Relaxed structures: ScOBr on Bi2Se3

In the stack, the two sheets are strained by up to about 3% to share a cell.

The stack (Bi24Br26O26Sc26Se36), relaxed in r2SCAN+rVV10:
138
Lattice="12.381 0 0 0.1471 14.5273 0 0 0 30.2657" pbc="T T F"
Se 4.115 0.015 7.018
Se 8.248 0.014 7.018
Se 12.373 0.015 7.018
Se 2.093 3.648 7.018
Se 6.217 3.646 7.017
Se 10.343 3.647 7.018
Se 4.187 7.279 7.017
Se 8.32 7.278 7.018
Se 12.444 7.279 7.018
Se 2.167 10.912 7.018
Se 6.291 10.909 7.017
Se 10.417 10.909 7.018
Bi 4.152 2.422 8.565
Bi 8.275 2.422 8.566
Bi 12.403 2.422 8.563
Bi 2.125 6.054 8.563
Bi 6.252 6.054 8.564
Bi 10.377 6.053 8.564
Bi 4.226 9.686 8.564
Bi 8.349 9.687 8.565
Bi 12.476 9.686 8.562
Bi 2.196 13.318 8.564
Bi 6.324 13.318 8.566
Bi 10.449 13.318 8.565
Se 2.076 1.212 10.507
Se 6.203 1.205 10.502
Se 10.329 1.205 10.501
Se 0.049 4.84 10.503
Se 4.175 4.843 10.502
Se 8.297 4.842 10.497
Se 2.151 8.479 10.505
Se 6.278 8.476 10.501
Se 10.403 8.475 10.502
Se 0.126 12.105 10.509
Se 4.255 12.107 10.506
Se 8.378 12.105 10.503
Bi 2.104 3.631 12.437
Bi 6.226 3.63 12.443
Bi 10.354 3.628 12.428
Bi 0.08 7.265 12.426
Bi 4.206 7.267 12.441
Bi 8.326 7.263 12.434
Bi 2.179 10.897 12.446
Bi 10.431 10.896 12.443
Bi 0.148 14.523 12.445
Bi 8.398 14.524 12.449
Bi 4.129 -0.001 12.455
Bi 6.301 10.896 12.451
Se 4.154 2.413 13.997
Se 8.278 2.401 13.985
Se 12.404 2.417 13.975
Se 6.262 6.026 13.987
Se 10.388 6.033 13.959
Se 2.139 6.05 13.974
Se 0.12 9.67 13.981
Se 4.243 9.674 14
Se 8.369 9.658 13.988
Se 2.207 13.309 14.003
Se 6.333 13.297 14.009
Se 10.459 13.303 13.997
Br 4.605 0.724 17.428
Br 0.821 1.837 17.447
Br 9.402 2.97 17.44
Br 5.59 4.081 17.423
Br 1.784 5.187 17.448
Br 6.577 7.442 17.433
Br 2.767 8.546 17.425
Br 11.337 9.67 17.443
Br 7.548 10.797 17.436
Br 3.763 11.901 17.425
Br 12.35 13.018 17.431
Br 8.544 14.144 17.427
Br 10.371 6.321 17.461
Sc 0.31 0.169 19.427
Sc 8.893 1.286 19.423
Sc 5.094 2.405 19.419
Sc 1.297 3.522 19.433
Sc 9.88 4.639 19.434
Sc 6.081 5.758 19.42
Sc 2.283 6.877 19.425
Sc 10.865 7.994 19.436
Sc 7.067 9.11 19.426
Sc 3.269 10.227 19.419
Sc 11.851 11.345 19.424
Sc 8.052 12.462 19.423
Sc 4.255 13.579 19.42
O 10.791 0.728 20.069
O 6.993 1.847 20.068
O 3.197 2.963 20.07
O 11.779 4.08 20.074
O 7.979 5.199 20.07
O 4.183 6.317 20.067
O 0.384 7.434 20.071
O 8.965 8.553 20.074
O 5.168 9.669 20.069
O 1.37 10.784 20.066
O 9.952 11.905 20.069
O 6.153 13.021 20.069
O 2.357 14.137 20.069
O 4.601 0.729 20.645
O 5.588 4.081 20.643
O 6.573 7.433 20.648
O 2.776 8.552 20.647
O 7.56 10.787 20.649
O 3.762 11.902 20.644
O 12.345 13.02 20.649
O 8.546 14.139 20.647
O 0.803 1.844 20.655
O 9.385 2.961 20.651
O 1.791 5.2 20.653
O 10.373 6.317 20.66
O 11.36 9.671 20.654
Sc 6.499 0.171 21.292
Sc 2.704 1.285 21.294
Sc 11.284 2.403 21.296
Sc 7.486 3.524 21.293
Sc 3.691 4.64 21.293
Sc 12.272 5.757 21.297
Sc 8.472 6.877 21.296
Sc 4.675 7.992 21.293
Sc 0.878 9.109 21.294
Sc 9.459 10.23 21.295
Sc 5.66 11.345 21.294
Sc 1.864 12.46 21.292
Sc 10.445 13.58 21.294
Br 10.795 0.728 23.282
Br 6.994 1.845 23.281
Br 3.196 2.965 23.281
Br 11.775 4.081 23.283
Br 7.979 5.198 23.283
Br 4.181 6.316 23.282
Br 0.382 7.434 23.284
Br 8.967 8.552 23.283
Br 5.168 9.667 23.282
Br 1.37 10.787 23.281
Br 9.952 11.904 23.283
Br 6.156 13.021 23.282
Br 2.356 14.138 23.281
